Relaxed structures from a DFT study of AlH2(acac) adsorbed on Ni(111)

They can include metastable forms and reference structures, such as a clean host or a free molecule. Learned potentials proposed many of the starting structures, and made any amorphous part.

A slab (AlC5H9Ni64O2, net moment 38.1 μB), relaxed in rev-vdW-DF2 with the first 32 atoms held:
81
Lattice="9.8909 0 0 -4.9455 8.5658 0 0 0 22.5" pbc="T T F"
Ni 0 0 6
Ni 2.473 0 6
Ni 4.946 0 6
Ni 7.418 0 6
Ni -1.236 2.141 6
Ni 1.236 2.141 6
Ni 3.709 2.141 6
Ni 6.182 2.141 6
Ni -2.473 4.283 6
Ni 0 4.283 6
Ni 2.473 4.283 6
Ni 4.946 4.283 6
Ni -3.709 6.424 6
Ni -1.236 6.424 6
Ni 1.236 6.424 6
Ni 3.709 6.424 6
Ni 0 1.428 8.019
Ni 2.473 1.428 8.019
Ni 4.946 1.428 8.019
Ni 7.418 1.428 8.019
Ni -1.236 3.569 8.019
Ni 1.236 3.569 8.019
Ni 3.709 3.569 8.019
Ni 6.182 3.569 8.019
Ni -2.473 5.71 8.019
Ni 0 5.71 8.019
Ni 2.473 5.71 8.019
Ni 4.946 5.71 8.019
Ni -3.709 7.852 8.019
Ni -1.236 7.852 8.019
Ni 1.236 7.852 8.019
Ni 3.709 7.852 8.019
Ni 1.237 0.702 10.04
Ni 3.672 0.724 9.991
Ni 6.229 0.72 9.979
Ni 8.661 0.707 10.036
Ni 0.008 2.856 10.033
Ni 7.432 2.863 10.026
Ni 1.253 4.992 10.047
Ni 3.716 4.99 10.032
Ni 6.189 4.987 10.026
Ni 0.017 7.107 10.011
Ni 4.95 7.133 10.025
Ni 2.49 2.843 10.061
Ni 4.935 2.825 10.066
Ni -1.225 5.022 10.075
Ni -2.453 7.144 10.056
Ni 2.473 7.136 10.06
Ni 4.976 0.049 11.79
Ni -1.224 2.14 12.037
Ni 1.229 2.134 12.014
Ni 6.215 2.151 12.012
Ni 2.51 4.245 12.034
Ni -2.458 4.281 12.033
Ni 0.014 4.256 12.038
Ni 4.966 4.261 12.029
Ni 3.758 6.392 12.025
Ni 6.188 6.401 12.005
Ni 4.947 8.555 12.022
Ni 7.432 0.004 12.132
Ni 1.292 6.354 12.136
Ni -2.467 8.558 12.141
Ni 3.728 2.082 12.234
Ni -1.213 6.449 12.153
H 7.699 0.06 13.618
H 1.352 6.231 13.73
Al 0.796 7.936 13.856
O -0.99 7.398 14.084
C -2.001 8.348 14.075
C 3.347 1.202 14.228
H 2.515 1.881 14.445
H -3.523 6.897 14.592
H 0.901 0.033 14.773
C 4.573 1.582 14.841
C -3.199 7.906 14.891
O 5.579 0.762 15.017
H 5.695 3.383 15.095
H 3.919 3.613 15.188
C 4.749 2.942 15.443
H -2.909 7.875 15.959
H 4.818 2.835 16.538

A slab (AlC5H9Ni64O2, net moment 37.8 μB), relaxed in rev-vdW-DF2 with the first 32 atoms held:
81
Lattice="9.8909 0 0 -4.9455 8.5658 0 0 0 22.5" pbc="T T F"
Ni 0 0 6
Ni 2.473 0 6
Ni 4.946 0 6
Ni 7.418 0 6
Ni -1.236 2.141 6
Ni 1.236 2.141 6
Ni 3.709 2.141 6
Ni 6.182 2.141 6
Ni -2.473 4.283 6
Ni 0 4.283 6
Ni 2.473 4.283 6
Ni 4.946 4.283 6
Ni -3.709 6.424 6
Ni -1.236 6.424 6
Ni 1.236 6.424 6
Ni 3.709 6.424 6
Ni 0 1.428 8.019
Ni 2.473 1.428 8.019
Ni 4.946 1.428 8.019
Ni 7.418 1.428 8.019
Ni -1.236 3.569 8.019
Ni 1.236 3.569 8.019
Ni 3.709 3.569 8.019
Ni 6.182 3.569 8.019
Ni -2.473 5.71 8.019
Ni 0 5.71 8.019
Ni 2.473 5.71 8.019
Ni 4.946 5.71 8.019
Ni -3.709 7.852 8.019
Ni -1.236 7.852 8.019
Ni 1.236 7.852 8.019
Ni 3.709 7.852 8.019
Ni 1.244 0.709 10.015
Ni 6.183 0.707 10.027
Ni 8.654 0.707 10.028
Ni 0.006 2.859 10.011
Ni 2.488 2.853 10.036
Ni 7.42 2.854 10.01
Ni -1.234 4.996 10.023
Ni 1.258 4.993 10.044
Ni 3.724 4.984 10.04
Ni -2.467 7.133 10.024
Ni 0.005 7.137 10.024
Ni 2.477 7.141 10.039
Ni 4.952 7.127 10.017
Ni 3.715 0.74 10.066
Ni 4.941 2.846 10.07
Ni 6.162 4.971 10.058
Ni 1.211 2.127 11.982
Ni 6.215 2.115 12.025
Ni -1.188 2.155 12.008
Ni -2.449 4.292 12.011
Ni 0.002 4.293 12.014
Ni 2.465 4.301 12.044
Ni -1.228 6.423 12.026
Ni 1.235 6.428 12.033
Ni 3.722 6.431 12.006
Ni 6.186 6.409 12.017
Ni -2.481 8.532 12.012
Ni 0 8.549 12.04
Ni 4.958 8.54 12.008
Ni 2.475 8.541 12.099
Ni 3.644 2.126 12.204
Ni 4.974 4.247 12.193
H 7.526 1.45 12.926
C 3.673 3.381 13.934
H 2.899 4.168 14.062
Al 5.727 1.102 14.27
C 5.032 3.827 14.274
C 3.184 2.067 14.361
H 1.078 2.649 14.36
O 5.959 2.915 14.54
H 1.401 0.919 14.733
H 4.488 5.893 14.69
O 3.985 1.126 14.806
H 6.234 5.519 14.85
C 1.768 1.947 14.857
C 5.217 5.133 15.005
H 6.619 0.226 15.246
H 1.773 2.176 15.939
H 5.088 4.94 16.087

A slab (AlC5H9Ni64O2, net moment 37.6 μB), relaxed in rev-vdW-DF2 with the first 32 atoms held:
81
Lattice="9.8909 0 0 -4.9455 8.5658 0 0 0 22.5" pbc="T T F"
Ni 0 0 6
Ni 2.473 0 6
Ni 4.946 0 6
Ni 7.418 0 6
Ni -1.236 2.141 6
Ni 1.236 2.141 6
Ni 3.709 2.141 6
Ni 6.182 2.141 6
Ni -2.473 4.283 6
Ni 0 4.283 6
Ni 2.473 4.283 6
Ni 4.946 4.283 6
Ni -3.709 6.424 6
Ni -1.236 6.424 6
Ni 1.236 6.424 6
Ni 3.709 6.424 6
Ni 0 1.428 8.019
Ni 2.473 1.428 8.019
Ni 4.946 1.428 8.019
Ni 7.418 1.428 8.019
Ni -1.236 3.569 8.019
Ni 1.236 3.569 8.019
Ni 3.709 3.569 8.019
Ni 6.182 3.569 8.019
Ni -2.473 5.71 8.019
Ni 0 5.71 8.019
Ni 2.473 5.71 8.019
Ni 4.946 5.71 8.019
Ni -3.709 7.852 8.019
Ni -1.236 7.852 8.019
Ni 1.236 7.852 8.019
Ni 3.709 7.852 8.019
Ni 1.248 0.702 10.029
Ni 3.72 0.709 10.03
Ni 8.658 0.705 10.014
Ni 7.415 2.837 10.014
Ni 0.004 2.858 10.018
Ni 2.481 2.853 10.022
Ni -1.232 5.006 10.045
Ni 1.243 5.002 10.017
Ni 6.181 4.98 10.034
Ni -2.441 7.129 10.037
Ni 2.471 7.136 10.02
Ni 4.946 7.134 10.003
Ni 6.183 0.728 10.055
Ni 4.962 2.854 10.072
Ni 3.729 4.984 10.054
Ni -0.005 7.133 10.063
Ni 2.477 0.013 12.036
Ni 4.967 0.026 12.035
Ni 7.428 0.001 12.017
Ni -1.196 2.101 11.989
Ni 1.24 2.129 12.024
Ni 3.679 2.106 12.015
Ni -2.412 4.204 11.998
Ni 0.042 4.272 12.003
Ni 2.435 4.277 12.014
Ni 1.262 6.428 12.033
Ni 3.698 6.442 12.003
Ni -3.702 6.497 11.983
Ni -4.943 8.563 12.018
Ni 6.204 2.162 12.226
Ni 4.814 4.212 12.212
Ni -1.179 6.46 12.234
H 6.087 5.083 12.617
H -0.988 6.407 13.858
Al -2.556 5.644 13.978
C 6.436 2.954 14.115
O 7.527 3.826 14.098
C 5.122 3.61 14.319
H 4.286 2.921 14.479
H 7.657 1.252 14.682
H 5.9 1.001 14.908
C 4.955 4.881 14.916
C 6.715 1.735 14.979
H 3.353 6.291 15.009
O 5.932 5.753 15.098
H 2.835 4.589 15.222
C 3.626 5.316 15.446
H 6.805 2.068 16.031
H 3.705 5.457 16.536

A slab (AlC5H9Ni64O2, net moment 38.1 μB), relaxed in rev-vdW-DF2 with the first 32 atoms held:
81
Lattice="9.8909 0 0 -4.9455 8.5658 0 0 0 22.5" pbc="T T F"
Ni 0 0 6
Ni 2.473 0 6
Ni 4.946 0 6
Ni 7.418 0 6
Ni -1.236 2.141 6
Ni 1.236 2.141 6
Ni 3.709 2.141 6
Ni 6.182 2.141 6
Ni -2.473 4.283 6
Ni 0 4.283 6
Ni 2.473 4.283 6
Ni 4.946 4.283 6
Ni -3.709 6.424 6
Ni -1.236 6.424 6
Ni 1.236 6.424 6
Ni 3.709 6.424 6
Ni 0 1.428 8.019
Ni 2.473 1.428 8.019
Ni 4.946 1.428 8.019
Ni 7.418 1.428 8.019
Ni -1.236 3.569 8.019
Ni 1.236 3.569 8.019
Ni 3.709 3.569 8.019
Ni 6.182 3.569 8.019
Ni -2.473 5.71 8.019
Ni 0 5.71 8.019
Ni 2.473 5.71 8.019
Ni 4.946 5.71 8.019
Ni -3.709 7.852 8.019
Ni -1.236 7.852 8.019
Ni 1.236 7.852 8.019
Ni 3.709 7.852 8.019
Ni 1.237 0.701 10.04
Ni 3.671 0.723 9.991
Ni 6.229 0.72 9.979
Ni 8.661 0.706 10.037
Ni 0.007 2.854 10.033
Ni 7.431 2.861 10.026
Ni 1.252 4.991 10.047
Ni 3.716 4.989 10.032
Ni 6.188 4.986 10.026
Ni 0.017 7.106 10.011
Ni 4.95 7.133 10.024
Ni 2.49 2.842 10.06
Ni 4.934 2.824 10.067
Ni -1.226 5.021 10.075
Ni -2.453 7.143 10.056
Ni 2.472 7.136 10.06
Ni 4.975 0.048 11.788
Ni -1.225 2.138 12.037
Ni 1.228 2.132 12.014
Ni 6.214 2.148 12.014
Ni 2.509 4.243 12.034
Ni -2.459 4.278 12.033
Ni 0.013 4.254 12.037
Ni 4.964 4.258 12.029
Ni 3.757 6.39 12.025
Ni 6.187 6.398 12.004
Ni 4.945 8.553 12.021
Ni 7.43 0.003 12.135
Ni 1.292 6.352 12.136
Ni -2.468 8.552 12.141
Ni 3.725 2.077 12.236
Ni -1.212 6.445 12.152
H 7.674 0.066 13.626
H 1.352 6.232 13.729
Al 0.788 7.935 13.854
O -0.993 7.378 14.082
C -2.017 8.313 14.075
C 3.31 1.172 14.223
H 2.468 1.839 14.441
H -3.518 6.838 14.58
C 4.532 1.571 14.833
H -4.065 8.531 14.773
C -3.209 7.85 14.886
O 5.548 0.764 15.009
H 5.628 3.387 15.095
H 3.848 3.592 15.185
C 4.687 2.931 15.439
H -2.918 7.815 15.954
H 4.756 2.822 16.535

A slab (AlC5H9Ni64O2, net moment 37.8 μB), relaxed in rev-vdW-DF2 with the first 32 atoms held:
81
Lattice="9.8909 0 0 -4.9455 8.5658 0 0 0 22.5" pbc="T T F"
Ni 0 0 6
Ni 2.473 0 6
Ni 4.946 0 6
Ni 7.418 0 6
Ni -1.236 2.141 6
Ni 1.236 2.141 6
Ni 3.709 2.141 6
Ni 6.182 2.141 6
Ni -2.473 4.283 6
Ni 0 4.283 6
Ni 2.473 4.283 6
Ni 4.946 4.283 6
Ni -3.709 6.424 6
Ni -1.236 6.424 6
Ni 1.236 6.424 6
Ni 3.709 6.424 6
Ni 0 1.428 8.019
Ni 2.473 1.428 8.019
Ni 4.946 1.428 8.019
Ni 7.418 1.428 8.019
Ni -1.236 3.569 8.019
Ni 1.236 3.569 8.019
Ni 3.709 3.569 8.019
Ni 6.182 3.569 8.019
Ni -2.473 5.71 8.019
Ni 0 5.71 8.019
Ni 2.473 5.71 8.019
Ni 4.946 5.71 8.019
Ni -3.709 7.852 8.019
Ni -1.236 7.852 8.019
Ni 1.236 7.852 8.019
Ni 3.709 7.852 8.019
Ni 1.229 0.709 10.041
Ni 3.716 0.711 10.031
Ni 6.185 0.718 10.02
Ni 0.001 2.844 10.038
Ni 2.469 2.842 10.043
Ni 4.959 2.851 10.031
Ni -1.233 4.994 10.014
Ni 1.247 4.992 10.019
Ni 3.72 4.995 10.023
Ni 6.185 4.996 10.023
Ni -2.472 7.137 10.017
Ni 0.009 7.141 10.03
Ni 2.483 7.128 9.998
Ni 8.665 0.72 10.068
Ni 7.449 2.835 10.068
Ni 4.946 7.171 10.067
Ni 1.271 2.144 12.045
Ni 3.727 2.14 12.033
Ni 6.188 2.127 12.044
Ni -2.478 4.302 12.007
Ni 0.011 4.313 11.985
Ni 2.493 4.268 12.017
Ni 4.96 4.275 12.024
Ni -3.703 6.423 12.017
Ni -1.235 6.43 12.008
Ni 1.228 6.402 12.034
Ni 3.728 6.398 12.03
Ni 2.437 8.538 12.001
Ni -2.451 8.551 12.005
Ni 4.941 0.009 12.058
Ni 0.003 0.006 12.213
Ni -1.215 2.181 12.21
H 2.454 7.13 12.906
C -0.085 1.513 13.931
H 0.936 1.941 14.046
Al 6.968 0.434 14.31
C -1.133 2.489 14.294
C 9.715 0.128 14.406
H 0.228 4.199 14.375
H -2.969 8.423 14.607
O 7.568 2.104 14.722
H -1.499 4.572 14.704
C -0.702 3.828 14.838
O 3.618 8.202 14.793
H -3.958 6.95 14.883
C -3.912 8.04 15.022
H 0.808 8.533 15.219
H -0.525 3.711 15.924
H -3.933 8.242 16.109

A slab (AlC5H9Ni64O2, net moment 37.9 μB), relaxed in rev-vdW-DF2 with the first 32 atoms held:
81
Lattice="9.8909 0 0 -4.9455 8.5658 0 0 0 22.5" pbc="T T F"
Ni 0 0 6
Ni 2.473 0 6
Ni 4.946 0 6
Ni 7.418 0 6
Ni -1.236 2.141 6
Ni 1.236 2.141 6
Ni 3.709 2.141 6
Ni 6.182 2.141 6
Ni -2.473 4.283 6
Ni 0 4.283 6
Ni 2.473 4.283 6
Ni 4.946 4.283 6
Ni -3.709 6.424 6
Ni -1.236 6.424 6
Ni 1.236 6.424 6
Ni 3.709 6.424 6
Ni 0 1.428 8.019
Ni 2.473 1.428 8.019
Ni 4.946 1.428 8.019
Ni 7.418 1.428 8.019
Ni -1.236 3.569 8.019
Ni 1.236 3.569 8.019
Ni 3.709 3.569 8.019
Ni 6.182 3.569 8.019
Ni -2.473 5.71 8.019
Ni 0 5.71 8.019
Ni 2.473 5.71 8.019
Ni 4.946 5.71 8.019
Ni -3.709 7.852 8.019
Ni -1.236 7.852 8.019
Ni 1.236 7.852 8.019
Ni 3.709 7.852 8.019
Ni 6.185 0.71 10.034
Ni 8.669 0.708 10.026
Ni 0.018 2.837 10.048
Ni 2.464 2.85 10.014
Ni 4.954 2.84 10.039
Ni 7.42 2.839 10.035
Ni -1.231 4.99 10.018
Ni 1.24 4.997 10.021
Ni 3.722 4.985 10.021
Ni 6.197 4.992 10.012
Ni 0.006 7.149 10.03
Ni 2.482 7.136 10.025
Ni 4.958 7.136 10.018
Ni 1.257 0.713 10.051
Ni 3.702 0.714 10.085
Ni -2.459 7.16 10.051
Ni -1.22 2.138 12.017
Ni 3.702 2.229 12.022
Ni -2.456 4.265 12.016
Ni 0.006 4.274 12.009
Ni 2.469 4.325 11.997
Ni 4.989 4.298 12.012
Ni -1.213 6.396 12.001
Ni 1.249 6.412 12.017
Ni 3.728 6.417 12.017
Ni 6.19 6.388 12
Ni 2.519 8.54 12.04
Ni 4.949 8.543 12.01
Ni 6.188 2.132 12.13
Ni 0.026 8.553 12.085
Ni 1.26 2.128 12.156
Ni -2.475 8.505 12.219
H 6.306 0.705 13.001
C 1.789 0.636 14.071
C 1.883 2.096 14.074
O 3.151 2.639 14.064
Al 4.784 1.804 14.216
H 0.797 0.239 14.325
C -2.063 8.31 14.374
O 4.118 0.165 14.625
H -3.345 6.571 14.644
H 0.945 3.943 14.685
H -1.585 6.226 14.653
H -0.102 2.499 14.851
C 0.926 2.875 14.947
C -2.359 6.951 14.949
H 5.701 2.392 15.369
H 1.248 2.771 16.001
H -2.33 7.036 16.051
